Relaxed structures: Fm-3m CaO(100) on P63/mmc ScAl3C3(10-10)

5 cells of CaO(100) on 1 of ScAl3C3(10-10), with [011] along [1-210]; the film is strained by −1.4% and −1.5% in the plane and +1.0% along its normal. The learned potential PET-MAD placed the film on the substrate, for up to three pairs of terminations. DFT then relaxed up to 6 Å on each side of the interface, with the rest of the substrate held and the rest of the film rigid, and the same atoms of each slab alone.

The interface (48 Al, 48 C, 40 Ca, 40 O and 16 Sc atoms), relaxed in r2SCAN+rVV10:
192
Lattice="3.3425 0 0 0 16.6908 0 0 0 56" pbc="T T F"
C 1.671 4.098 6.695
Al 1.671 6.034 6.839
Al 1.67 2.191 6.968
Al 3.342 4.218 7.623
C 0.001 6.771 7.604
C 0.001 1.334 7.703
Sc 1.669 8.31 8.602
Sc 1.671 16.645 8.673
C 3.341 9.579 9.522
Al 0.001 2.168 9.602
C 0 4.155 9.595
Al 0 6.168 9.561
Al 3.342 13.096 9.588
C 0 15.128 9.633
Al 1.669 10.506 10.272
C 1.671 12.545 10.359
C 1.671 1.36 10.521
Al 1.671 4.29 10.53
C 1.671 6.84 10.506
Al 1.671 14.624 10.675
Sc 0.001 8.402 11.444
Sc 0 0.036 11.562
Al 1.671 2.175 12.441
C 1.671 9.923 12.385
Al 1.671 12.276 12.373
C 1.671 4.175 12.451
Al 1.671 6.197 12.457
C 1.671 15.321 12.515
C 0 1.456 13.403
Al 0 4.173 13.403
C 0 6.889 13.403
Al 0 10.51 13.403
C 0 12.518 13.403
Al 0 14.526 13.403
Sc 1.671 0 14.368
Sc 1.671 8.345 14.368
Al 0 2.165 15.333
C 0 4.173 15.333
Al 0 6.181 15.333
C 0 9.801 15.333
Al 0 12.518 15.333
C 0 15.235 15.333
C 1.671 1.456 16.297
Al 1.671 4.173 16.297
C 1.671 6.889 16.297
Al 1.671 10.51 16.297
C 1.671 12.518 16.297
Al 1.671 14.526 16.297
Sc 0 0 17.262
Sc 0 8.345 17.262
Al 1.671 2.165 18.227
C 1.671 4.173 18.227
Al 1.671 6.181 18.227
C 1.671 9.801 18.227
Al 1.671 12.518 18.227
C 1.671 15.235 18.227
C 0 1.456 19.192
Al 0 4.173 19.192
C 0 6.889 19.192
Al 0 10.51 19.192
C 0 12.518 19.192
Al 0 14.526 19.192
Sc 1.671 0 20.157
Sc 1.671 8.345 20.157
Al 0 2.165 21.122
C 0 4.173 21.122
Al 0 6.181 21.122
C 0 9.801 21.122
Al 0 12.518 21.122
C 0 15.235 21.122
C 1.671 1.456 22.087
Al 1.671 4.173 22.087
C 1.671 6.889 22.087
Al 1.671 10.51 22.087
C 1.671 12.518 22.087
Al 1.671 14.526 22.087
Sc 0 0 23.052
Sc 0 8.345 23.052
Al 1.671 2.165 24.017
C 1.671 4.173 24.017
Al 1.671 6.181 24.017
C 1.671 9.801 24.017
Al 1.671 12.518 24.017
C 1.671 15.235 24.017
C 0 1.371 24.923
C 0 12.516 24.942
Al 0 4.42 25.042
C 0 6.763 25.04
Al 0 10.484 24.97
Al 0 14.519 24.98
Sc 1.671 16.653 25.875
Sc 1.671 8.266 26.002
Al 0 2.083 26.776
Al 0 12.431 26.847
C 0 9.812 26.909
C 0 15.323 26.912
C 0 4.152 27.055
Al 0 6.17 27.17
C 1.671 12.543 27.734
C 1.671 1.582 27.809
Al 1.671 10.494 27.848
Al 1.671 3.624 27.858
C 1.671 7.075 27.944
Al 1.671 14.555 27.855
Sc 0 0.041 28.784
Sc 0 8.389 28.854
Al 1.671 12.443 29.624
C 1.671 9.911 29.84
C 1.671 15.419 29.782
C 0 12.61 30.53
Al 0 14.523 30.621
Al 0 10.686 30.695
Ca 1.671 5.889 32.405
Ca 1.671 2.693 32.453
O 0 4.29 32.516
Ca 1.671 9.027 32.52
O 0 10.667 32.534
Ca 1.671 12.646 32.51
O 0 14.591 32.482
Ca 1.671 16.237 32.469
O 0 1.092 32.564
O 0 7.485 32.564
O 1.671 12.641 34.821
Ca 0 1.006 34.906
O 1.671 2.639 34.891
Ca 0 4.296 34.88
O 1.671 5.942 34.893
Ca 0 7.566 34.913
O 1.671 9.269 34.912
Ca 0 10.905 34.887
Ca 0 14.372 34.875
O 1.671 15.999 34.896
O 0 0.953 37.294
Ca 1.671 2.622 37.294
O 0 4.291 37.294
Ca 1.671 5.96 37.294
O 0 7.629 37.294
Ca 1.671 9.298 37.294
O 0 10.967 37.294
Ca 1.671 12.636 37.294
O 0 14.305 37.294
Ca 1.671 15.974 37.294
Ca 0 0.953 39.714
O 1.671 2.622 39.714
Ca 0 4.291 39.714
O 1.671 5.96 39.714
Ca 0 7.629 39.714
O 1.671 9.298 39.714
Ca 0 10.967 39.714
O 1.671 12.636 39.714
Ca 0 14.305 39.714
O 1.671 15.974 39.714
O 0 0.953 42.133
Ca 1.671 2.622 42.133
O 0 4.291 42.133
Ca 1.671 5.96 42.133
O 0 7.629 42.133
Ca 1.671 9.298 42.133
O 0 10.967 42.133
Ca 1.671 12.636 42.133
O 0 14.305 42.133
Ca 1.671 15.974 42.133
Ca 0 0.953 44.553
O 1.671 2.622 44.553
Ca 0 4.291 44.553
O 1.671 5.96 44.553
Ca 0 7.629 44.553
O 1.671 9.298 44.553
Ca 0 10.967 44.553
O 1.671 12.636 44.553
Ca 0 14.305 44.553
O 1.671 15.974 44.553
O 3.342 0.952 46.947
O 3.342 4.291 46.947
O 3.342 7.629 46.947
O 3.342 10.967 46.947
O 3.342 14.305 46.947
Ca 1.672 2.62 46.96
Ca 1.672 5.959 46.96
Ca 1.672 9.297 46.96
Ca 1.672 12.635 46.96
Ca 1.672 15.973 46.96
Ca 0.001 0.95 49.348
O 1.671 2.619 49.312
Ca 0.001 4.288 49.348
O 1.671 5.957 49.312
Ca 0.001 7.626 49.348
O 1.671 9.295 49.312
Ca 0.001 10.964 49.348
O 1.671 12.633 49.312
Ca 0.001 14.302 49.348
O 1.671 15.971 49.312

The strained slab of Fm-3m CaO(100) alone (40 Ca and 40 O atoms), relaxed in r2SCAN+rVV10:
80
Lattice="3.3425 0 0 0 16.6908 0 0 0 30.24" pbc="T T F"
O 3.342 0.967 6.73
Ca 1.671 2.636 6.706
O 3.342 4.305 6.73
Ca 1.671 5.974 6.706
O 3.342 7.643 6.73
Ca 1.671 9.312 6.706
O 3.342 10.981 6.73
Ca 1.671 12.65 6.706
O 3.342 14.319 6.73
Ca 1.671 15.989 6.706
Ca 3.342 0.967 9.087
O 1.671 2.636 9.077
Ca 3.342 4.305 9.087
O 1.671 5.974 9.077
Ca 3.342 7.643 9.087
O 1.671 9.313 9.077
Ca 3.342 10.982 9.087
O 1.671 12.651 9.077
Ca 3.342 14.32 9.087
O 1.671 15.989 9.077
O 3.342 0.968 11.491
Ca 1.671 2.637 11.491
O 3.342 4.306 11.491
Ca 1.671 5.975 11.491
O 3.342 7.644 11.491
Ca 1.671 9.313 11.491
O 3.342 10.982 11.491
Ca 1.671 12.652 11.491
O 3.342 14.32 11.491
Ca 1.671 15.99 11.491
Ca 3.342 0.968 13.91
O 1.671 2.637 13.91
Ca 3.342 4.306 13.91
O 1.671 5.975 13.91
Ca 3.342 7.644 13.91
O 1.671 9.313 13.91
Ca 3.342 10.982 13.91
O 1.671 12.652 13.91
Ca 3.342 14.32 13.91
O 1.671 15.99 13.91
O 3.342 0.968 16.33
Ca 1.671 2.637 16.33
O 3.342 4.306 16.33
Ca 1.671 5.975 16.33
O 3.342 7.644 16.33
Ca 1.671 9.313 16.33
O 3.342 10.982 16.33
Ca 1.671 12.652 16.33
O 3.342 14.32 16.33
Ca 1.671 15.99 16.33
Ca 3.342 0.968 18.75
O 1.671 2.637 18.75
Ca 3.342 4.306 18.75
O 1.671 5.975 18.75
Ca 3.342 7.644 18.75
O 1.671 9.313 18.75
Ca 3.342 10.982 18.75
O 1.671 12.652 18.75
Ca 3.342 14.32 18.75
O 1.671 15.99 18.75
O 3.342 0.968 21.144
O 3.342 4.306 21.144
O 3.342 7.644 21.144
O 3.342 10.982 21.144
O 3.342 14.32 21.144
Ca 1.671 2.636 21.157
Ca 1.671 5.974 21.157
Ca 1.671 9.312 21.157
Ca 1.671 12.65 21.157
Ca 1.671 15.988 21.157
Ca 0.001 0.965 23.545
O 1.671 2.634 23.509
Ca 0.001 4.303 23.545
O 1.671 5.972 23.509
Ca 0.001 7.641 23.545
O 1.671 9.31 23.509
Ca 0.001 10.979 23.545
O 1.671 12.649 23.509
Ca 0.001 14.318 23.545
O 1.671 15.987 23.509
